Relaxed surfaces of Nb12S32Sc2Pd7Mo8Se8 (R3m)

Miller indices refer to the conventional cell with roughly a = 6.7 Å, c = 99.6 Å. A slab's termination, or an adsorbate's site, needn't be the most stable one. Unless it was free, the lattice is the bulk crystal's, which may come from another functional.

A (0001) slab (8 Mo, 12 Nb, 7 Pd, 32 S, 2 Sc and 8 Se atoms), relaxed in r2SCAN with the first 45 atoms held:
69
Lattice="6.6786 0 0 -3.3393 5.7839 0 0 0 44.896" pbc="T T F"
Pd 3.339 0.126 12.928
Pd 1.779 2.829 12.928
Pd 4.899 2.829 12.928
S 0 3.856 14.288
S 1.609 0.929 14.396
S 5.07 0.929 14.396
S 3.339 3.926 14.396
Nb 0 0 15.943
Nb -1.65 2.903 15.897
Nb 1.65 2.903 15.897
Nb 0 5.761 15.897
S 0 3.856 17.449
S 1.69 0.976 17.506
S 4.988 0.976 17.506
S 3.339 3.832 17.506
Sc 0 0 19.186
S 0 1.942 20.846
S 3.339 1.928 20.83
S -1.658 4.813 20.846
S 1.658 4.813 20.846
Nb 0 0 22.411
Nb 3.339 0.062 22.411
Nb 1.724 2.861 22.411
Nb 4.955 2.861 22.411
S 0 1.941 23.977
S 3.339 1.928 23.994
S -1.658 4.813 23.977
S 1.658 4.813 23.977
Sc 0 0 25.623
S 1.679 0.97 27.331
S 4.999 0.97 27.331
S 3.339 3.845 27.331
S 0 3.856 27.341
Nb 0 0 28.912
Nb -1.63 2.915 28.918
Nb 1.63 2.915 28.918
Nb 0 5.738 28.918
S 1.663 0.96 30.418
S 5.016 0.96 30.418
S 3.339 3.864 30.418
S 0 3.856 30.533
Pd 0 0 31.927
Pd 3.339 0.137 31.946
Pd 1.788 2.823 31.946
Pd 4.89 2.823 31.946
Se 0 0 7.451
Se 3.339 0.002 7.463
Se 1.671 2.891 7.463
Se 5.008 2.891 7.463
Mo 1.662 0.96 9.116
Mo 5.017 0.96 9.116
Mo 0 3.856 9.115
Mo 3.339 3.865 9.116
S 0 0 10.614
S -1.667 2.893 10.617
S 1.667 2.893 10.617
S 0 5.781 10.617
S 0 0 34.273
S 3.339 0.003 34.28
S 1.672 2.891 34.28
S 5.007 2.891 34.28
Mo 1.663 0.96 35.785
Mo 5.016 0.96 35.785
Mo 0 3.856 35.777
Mo 3.339 3.864 35.785
Se 0 0 37.447
Se -1.669 2.893 37.436
Se 1.669 2.893 37.436
Se 0 5.783 37.436

A (0001) slab (8 Mo, 12 Nb, 7 Pd, 32 S, 2 Sc and 8 Se atoms), relaxed in RPBE with the first 45 atoms held:
69
Lattice="6.6786 0 0 -3.3393 5.7839 0 0 0 45.0499" pbc="T T F"
Pd 3.339 0.131 12.97
Pd 1.783 2.826 12.97
Pd 4.895 2.826 12.97
S 0 3.856 14.35
S 1.601 0.924 14.457
S 5.078 0.924 14.457
S 3.339 3.936 14.457
Nb 0 0 16.025
Nb -1.652 2.902 15.965
Nb 1.652 2.902 15.965
Nb 0 5.764 15.965
S 0 3.856 17.527
S 1.7 0.981 17.585
S 4.979 0.981 17.585
S 3.339 3.821 17.585
Sc 0 0 19.259
S 0 1.948 20.911
S 3.339 1.928 20.889
S -1.652 4.81 20.911
S 1.652 4.81 20.911
Nb 0 0 22.484
Nb 3.339 0.061 22.484
Nb 1.722 2.862 22.484
Nb 4.956 2.862 22.484
S 0 1.948 24.057
S 3.339 1.928 24.081
S -1.652 4.81 24.057
S 1.652 4.81 24.057
Sc 0 0 25.695
S 1.687 0.974 27.398
S 4.992 0.974 27.398
S 3.339 3.836 27.398
S 0 3.856 27.4
Nb 0 0 28.978
Nb -1.628 2.916 28.991
Nb 1.628 2.916 28.991
Nb 0 5.736 28.991
S 1.661 0.959 30.498
S 5.017 0.959 30.498
S 3.339 3.865 30.498
S 0 3.856 30.615
Pd 0 0 32.032
Pd 3.339 0.136 32.055
Pd 1.788 2.824 32.055
Pd 4.891 2.824 32.055
Se 0 0 7.386
Se 3.339 0 7.399
Se -1.669 2.892 7.399
Se 1.669 2.892 7.399
Mo 1.665 0.961 9.078
Mo 5.014 0.961 9.078
Mo 0 3.856 9.081
Mo 3.339 3.862 9.078
S 0 0 10.581
S 3.339 0 10.605
S -1.669 2.892 10.605
S 1.669 2.892 10.605
S 0 0 34.434
S 3.339 0.004 34.44
S 1.673 2.89 34.44
S 5.006 2.89 34.44
Mo 1.663 0.96 35.964
Mo 5.015 0.96 35.964
Mo 0 3.856 35.958
Mo 3.339 3.863 35.964
Se -1.669 2.892 37.644
Se 1.669 2.892 37.644
Se 0 5.783 37.644
Se 0 0 37.654

A (0001) slab (8 Mo, 12 Nb, 7 Pd, 32 S, 2 Sc and 8 Se atoms), relaxed in RPBE with the first 36 atoms held:
69
Lattice="6.6786 0 0 -3.3393 5.7839 0 0 0 45.0499" pbc="T T F"
Se 0 0 6.136
Se 3.339 0 6.149
Se -1.669 2.892 6.149
Se 1.669 2.892 6.149
Mo 1.665 0.961 7.828
Mo 5.014 0.961 7.828
Mo 0 3.856 7.831
Mo 3.339 3.862 7.828
S 0 0 9.331
S 3.339 0 9.355
S -1.669 2.892 9.355
S 1.669 2.892 9.355
Pd 3.339 0.131 11.72
Pd 1.783 2.826 11.72
Pd 4.895 2.826 11.72
S 0 3.856 13.1
S 1.601 0.924 13.207
S 5.078 0.924 13.207
S 3.339 3.936 13.207
Nb -1.652 2.902 14.715
Nb 1.652 2.902 14.715
Nb 0 5.764 14.715
Nb 0 0 14.775
S 1.7 0.981 16.335
S 4.979 0.981 16.335
S 3.339 3.821 16.335
S 0 3.856 16.277
Sc 0 0 18.009
S 3.339 1.928 19.639
S 0 1.948 19.661
S -1.652 4.81 19.661
S 1.652 4.81 19.661
Nb 0 0 21.234
Nb 3.339 0.061 21.234
Nb 1.722 2.862 21.234
Nb 4.956 2.862 21.234
S 0 1.938 22.822
S 3.339 1.928 22.833
S -1.661 4.815 22.822
S 1.661 4.815 22.822
Sc 0 0 24.519
S 1.677 0.968 26.303
S 5.002 0.968 26.303
S 3.339 3.848 26.303
S 0 3.856 26.321
Nb 0 0 27.897
Nb -1.632 2.914 27.909
Nb 1.632 2.914 27.909
Nb 0 5.74 27.909
S 1.663 0.96 29.427
S 5.016 0.96 29.427
S 3.339 3.864 29.427
S 0 3.856 29.536
Pd 0 0 30.988
Pd 3.339 0.134 31.013
Pd 1.785 2.825 31.013
Pd 4.893 2.825 31.013
S 0 0 33.384
S 3.339 0.003 33.391
S 1.672 2.89 33.391
S 5.006 2.89 33.391
Mo 1.663 0.96 34.915
Mo 5.015 0.96 34.915
Mo 0 3.856 34.91
Mo 3.339 3.863 34.915
Se 0 0 36.603
Se 3.339 0 36.595
Se -1.669 2.892 36.595
Se 1.669 2.892 36.595

A (0001) slab with O added as an adsorbate (8 Mo, 12 Nb, 1 O, 7 Pd, 32 S, 2 Sc and 8 Se atoms), relaxed in RPBE with the first 36 atoms held:
70
Lattice="6.6786 0 0 -3.3393 5.7839 0 0 0 45.0499" pbc="T T F"
Se 0 0 6.136
Se 3.339 0 6.149
Se -1.669 2.892 6.149
Se 1.669 2.892 6.149
Mo 1.665 0.961 7.828
Mo 5.014 0.961 7.828
Mo 0 3.856 7.831
Mo 3.339 3.862 7.828
S 0 0 9.331
S 3.339 0 9.355
S -1.669 2.892 9.355
S 1.669 2.892 9.355
Pd 3.339 0.131 11.72
Pd 1.783 2.826 11.72
Pd 4.895 2.826 11.72
S 0 3.856 13.1
S 1.601 0.924 13.207
S 5.078 0.924 13.207
S 3.339 3.936 13.207
Nb -1.652 2.902 14.715
Nb 1.652 2.902 14.715
Nb 0 5.764 14.715
Nb 0 0 14.775
S 1.7 0.981 16.335
S 4.979 0.981 16.335
S 3.339 3.821 16.335
S 0 3.856 16.277
Sc 0 0 18.009
S 3.339 1.928 19.639
S 0 1.948 19.661
S -1.652 4.81 19.661
S 1.652 4.81 19.661
Nb 0 0 21.234
Nb 3.339 0.061 21.234
Nb 1.722 2.862 21.234
Nb 4.956 2.862 21.234
S 0 1.938 22.821
S 3.339 1.928 22.835
S -1.661 4.815 22.822
S 1.661 4.815 22.822
Sc 0 0.003 24.519
S 1.669 0.973 26.298
S 5.009 0.973 26.298
S 0 3.846 26.313
S 3.339 3.846 26.309
Nb -1.641 2.922 27.913
Nb 1.641 2.922 27.913
Nb 0 5.737 27.881
Nb 3.339 5.772 27.902
S 1.677 0.955 29.401
S 5.001 0.955 29.401
S 0 3.88 29.517
S 3.339 3.871 29.483
Pd 0 0.165 31.006
Pd 3.339 0.174 31.031
Pd 1.671 2.764 31.011
Pd 5.008 2.764 31.011
S 0 0.02 33.381
S 3.339 0.033 33.417
S -1.677 2.92 33.385
S 1.677 2.92 33.385
Mo 1.635 1.004 34.913
Mo 5.044 1.004 34.913
Mo 0 3.849 34.906
Mo 3.339 3.888 34.919
Se 3.339 0.026 36.499
Se 0 0.025 36.619
Se -1.668 2.919 36.61
Se 1.668 2.919 36.61
O 3.339 0.025 38.165

A (0001) slab with O added as an adsorbate (8 Mo, 12 Nb, 1 O, 7 Pd, 32 S, 2 Sc and 8 Se atoms), relaxed in RPBE with the first 37 atoms held:
70
Lattice="6.6786 0 0 -3.3393 5.7839 0 0 0 45.0499" pbc="T T F"
Se 0 0 6.146
Se -1.669 2.892 6.156
Se 1.669 2.892 6.156
Se 0 5.783 6.156
Mo 1.663 0.96 7.836
Mo 5.015 0.96 7.836
Mo 0 3.856 7.842
Mo 3.339 3.863 7.836
S 0 0 9.366
S 3.339 0.004 9.36
S 1.673 2.89 9.36
S 5.006 2.89 9.36
Pd 3.339 0.136 11.745
Pd 1.788 2.824 11.745
Pd 4.891 2.824 11.745
Pd 0 0 11.767
S 0 3.856 13.185
S 1.661 0.959 13.302
S 5.017 0.959 13.302
S 3.339 3.865 13.302
Nb 0 0 14.821
Nb -1.628 2.916 14.808
Nb 1.628 2.916 14.808
Nb 0 5.736 14.808
S 1.687 0.974 16.402
S 4.992 0.974 16.402
S 3.339 3.836 16.402
S 0 3.856 16.4
Sc 0 0 18.105
S 0 1.948 19.743
S 3.339 1.928 19.719
S -1.652 4.81 19.743
S 1.652 4.81 19.743
Nb 0 0 21.316
Nb 3.339 0.061 21.316
Nb 1.722 2.862 21.316
Nb 4.956 2.862 21.316
S 0 1.938 22.903
S 3.339 1.928 22.914
S -1.661 4.815 22.903
S 1.661 4.815 22.903
Sc 0 0 24.615
S 1.689 0.975 26.367
S 4.989 0.975 26.367
S 3.339 3.833 26.367
S 0 3.856 26.445
Nb 0 0 27.94
Nb -1.657 2.899 28.002
Nb 1.657 2.899 28.002
Nb 0 5.769 28.002
S 1.604 0.926 29.518
S 5.074 0.926 29.518
S 3.339 3.931 29.518
S 0 3.856 29.618
Pd 3.339 0.128 31.04
Pd 1.781 2.828 31.04
Pd 4.898 2.828 31.04
S -1.662 2.896 33.393
S 1.662 2.896 33.393
S 0 5.775 33.393
S 0 0 33.472
Mo 1.708 0.986 34.927
Mo 4.971 0.986 34.927
Mo 3.339 3.812 34.927
Mo 0 3.856 34.937
Se 0 0 36.509
Se 3.339 0.002 36.631
Se 1.672 2.891 36.631
Se 5.007 2.891 36.631
O 0 0 38.173

A (0001) slab with O added as an adsorbate (8 Mo, 12 Nb, 1 O, 7 Pd, 32 S, 2 Sc and 8 Se atoms), relaxed in RPBE with the first 37 atoms held:
70
Lattice="6.6786 0 0 -3.3393 5.7839 0 0 0 45.0499" pbc="T T F"
Se 0 0 6.146
Se -1.669 2.892 6.156
Se 1.669 2.892 6.156
Se 0 5.783 6.156
Mo 1.663 0.96 7.836
Mo 5.015 0.96 7.836
Mo 0 3.856 7.842
Mo 3.339 3.863 7.836
S 0 0 9.366
S 3.339 0.004 9.36
S 1.673 2.89 9.36
S 5.006 2.89 9.36
Pd 3.339 0.136 11.745
Pd 1.788 2.824 11.745
Pd 4.891 2.824 11.745
Pd 0 0 11.767
S 0 3.856 13.185
S 1.661 0.959 13.302
S 5.017 0.959 13.302
S 3.339 3.865 13.302
Nb 0 0 14.821
Nb -1.628 2.916 14.808
Nb 1.628 2.916 14.808
Nb 0 5.736 14.808
S 1.687 0.974 16.402
S 4.992 0.974 16.402
S 3.339 3.836 16.402
S 0 3.856 16.4
Sc 0 0 18.105
S 0 1.948 19.743
S 3.339 1.928 19.719
S -1.652 4.81 19.743
S 1.652 4.81 19.743
Nb 0 0 21.316
Nb 3.339 0.061 21.316
Nb 1.722 2.862 21.316
Nb 4.956 2.862 21.316
S 0 1.938 22.903
S 3.339 1.928 22.916
S -1.661 4.815 22.903
S 1.661 4.815 22.903
Sc 0 0 24.607
S 1.675 0.967 26.368
S 5.004 0.967 26.368
S 0 3.856 26.407
S 3.339 3.85 26.368
Nb 0 0 27.978
Nb 3.339 0.001 27.977
Nb -1.67 2.892 27.977
Nb 1.67 2.892 27.977
S 0 3.856 29.463
S 1.638 0.946 29.553
S 5.04 0.946 29.553
S 3.339 3.892 29.553
Pd -1.535 2.97 31.036
Pd 1.535 2.97 31.036
Pd 0 5.628 31.036
S -1.574 2.947 33.396
S 1.574 2.947 33.396
S 0 5.673 33.396
S 0 0 33.453
Mo 1.597 0.922 35.006
Mo 5.082 0.922 35.006
O 3.339 1.928 34.973
Mo 0 3.856 34.972
Mo 3.339 3.94 35.006
Se -1.583 2.942 36.723
Se 1.583 2.942 36.723
Se 0 5.684 36.723
Se 0 0 36.758

A (0001) slab with O2H added as an adsorbate (1 H, 8 Mo, 12 Nb, 2 O, 7 Pd, 32 S, 2 Sc and 8 Se atoms), relaxed in RPBE with the first 36 atoms held:
72
Lattice="6.6786 0 0 -3.3393 5.7839 0 0 0 45.0499" pbc="T T F"
Se 0 0 6.136
Se 3.339 0 6.149
Se -1.669 2.892 6.149
Se 1.669 2.892 6.149
Mo 1.665 0.961 7.828
Mo 5.014 0.961 7.828
Mo 0 3.856 7.831
Mo 3.339 3.862 7.828
S 0 0 9.331
S 3.339 0 9.355
S -1.669 2.892 9.355
S 1.669 2.892 9.355
Pd 3.339 0.131 11.72
Pd 1.783 2.826 11.72
Pd 4.895 2.826 11.72
S 0 3.856 13.1
S 1.601 0.924 13.207
S 5.078 0.924 13.207
S 3.339 3.936 13.207
Nb -1.652 2.902 14.715
Nb 1.652 2.902 14.715
Nb 0 5.764 14.715
Nb 0 0 14.775
S 1.7 0.981 16.335
S 4.979 0.981 16.335
S 3.339 3.821 16.335
S 0 3.856 16.277
Sc 0 0 18.009
S 3.339 1.928 19.639
S 0 1.948 19.661
S -1.652 4.81 19.661
S 1.652 4.81 19.661
Nb 0 0 21.234
Nb 3.339 0.061 21.234
Nb 1.722 2.862 21.234
Nb 4.956 2.862 21.234
S 0 1.937 22.822
S 3.339 1.928 22.835
S -1.661 4.815 22.822
S 1.661 4.815 22.821
Sc 3.339 5.78 24.521
S 1.681 0.963 26.307
S 5.001 0.961 26.304
S 3.338 3.85 26.297
S 0.003 3.865 26.317
Nb 0.005 0.01 27.903
Nb -1.622 2.906 27.896
Nb 1.623 2.9 27.903
Nb -0.002 5.745 27.924
S 5.025 0.967 29.441
S 3.34 3.846 29.372
S 1.654 0.96 29.467
S -0.005 3.842 29.529
Pd 3.378 0.086 30.996
Pd 1.826 2.923 31.002
Pd 4.84 2.894 31.002
Pd 3.302 5.634 30.99
S 1.665 2.881 33.389
S 5.005 2.881 33.389
S -0.003 5.777 33.396
S 3.334 5.776 33.386
Mo 1.659 0.955 34.907
Mo 5.013 0.958 34.909
Mo -0.006 3.843 34.904
Mo 3.336 3.85 34.897
Se 1.669 2.886 36.59
Se 5.004 2.886 36.594
Se -0.004 5.774 36.589
Se 3.337 5.776 36.599
O 0.066 1.624 39.233
O 5.632 1.375 40.019
H 5.948 0.692 40.651

A (0001) slab (8 Mo, 12 Nb, 7 Pd, 32 S, 2 Sc and 8 Se atoms), relaxed in RPBE with the first 36 atoms held:
69
Lattice="6.6786 0 0 -3.3393 5.7839 0 0 0 45.0499" pbc="T T F"
Se 0 0 6.136
Se 3.339 0 6.149
Se -1.669 2.892 6.149
Se 1.669 2.892 6.149
Mo 1.665 0.961 7.828
Mo 5.014 0.961 7.828
Mo 0 3.856 7.831
Mo 3.339 3.862 7.828
S 0 0 9.331
S 3.339 0 9.355
S -1.669 2.892 9.355
S 1.669 2.892 9.355
Pd 3.339 0.131 11.72
Pd 1.783 2.826 11.72
Pd 4.895 2.826 11.72
S 0 3.856 13.1
S 1.601 0.924 13.207
S 5.078 0.924 13.207
S 3.339 3.936 13.207
Nb -1.652 2.902 14.715
Nb 1.652 2.902 14.715
Nb 0 5.764 14.715
Nb 0 0 14.775
S 1.7 0.981 16.335
S 4.979 0.981 16.335
S 3.339 3.821 16.335
S 0 3.856 16.277
Sc 0 0 18.009
S 3.339 1.928 19.639
S 0 1.948 19.661
S -1.652 4.81 19.661
S 1.652 4.81 19.661
Nb 0 0 21.234
Nb 3.339 0.061 21.234
Nb 1.722 2.862 21.234
Nb 4.956 2.862 21.234
S 0 1.937 22.823
S 3.339 1.928 22.835
S -1.661 4.815 22.822
S 1.661 4.815 22.823
Sc -3.338 5.781 24.522
S 1.678 0.965 26.302
S 4.999 0.967 26.308
S -0.004 3.868 26.318
S 3.344 3.854 26.298
Nb -0.005 0.014 27.9
Nb -1.622 2.902 27.906
Nb 1.625 2.912 27.891
Nb 0.005 5.749 27.923
S 1.656 0.975 29.432
S 3.342 3.853 29.377
S 5.028 0.96 29.476
S 0.01 3.847 29.528
Pd 3.273 0.089 31.009
Pd 1.845 2.886 31.017
Pd 4.864 2.93 31.019
Pd 3.416 5.639 31.006
S -1.658 2.887 33.391
S 1.686 2.888 33.39
S -3.323 5.776 33.387
S 0.011 5.782 33.394
Mo 1.675 0.962 34.916
Mo 5.03 0.958 34.912
Mo 0.016 3.849 34.911
Mo 3.351 3.854 34.916
Se -1.655 2.887 36.595
Se 1.682 2.889 36.6
Se -3.326 5.779 36.603
Se 0.014 5.78 36.592
